Relaxed point defects in Y3Ni2In (Amm2)

Each is one defect in a periodic cell, named by the atoms that it adds and removes. Nearby atoms may have rearranged, and its site needn't be the most stable one. Unless it was free, the lattice is the bulk crystal's, which may come from another functional.

One interstitial H atom (HIn2Ni4Y6), relaxed in r2SCAN with the lattice free:
13
Lattice="-3.9011 -3.741 -0.0005 3.9012 -3.741 -0.0005 0 -1.8693 9.3229" pbc="T T T"
Y -0.007 -3.692 0.04
Y -0.007 -0.085 0.037
Ni -1.889 -5.63 0.829
Ni 1.876 -5.63 0.829
Ni -0.007 -1.872 2.223
Ni -0.007 -5.647 2.257
Y -1.933 -3.759 3.167
Y 1.92 -3.759 3.167
In -0.007 -5.688 5.084
In -0.007 -1.835 5.076
Y -1.891 -3.76 6.943
Y 1.878 -3.76 6.943
H -0.007 -3.76 7.978
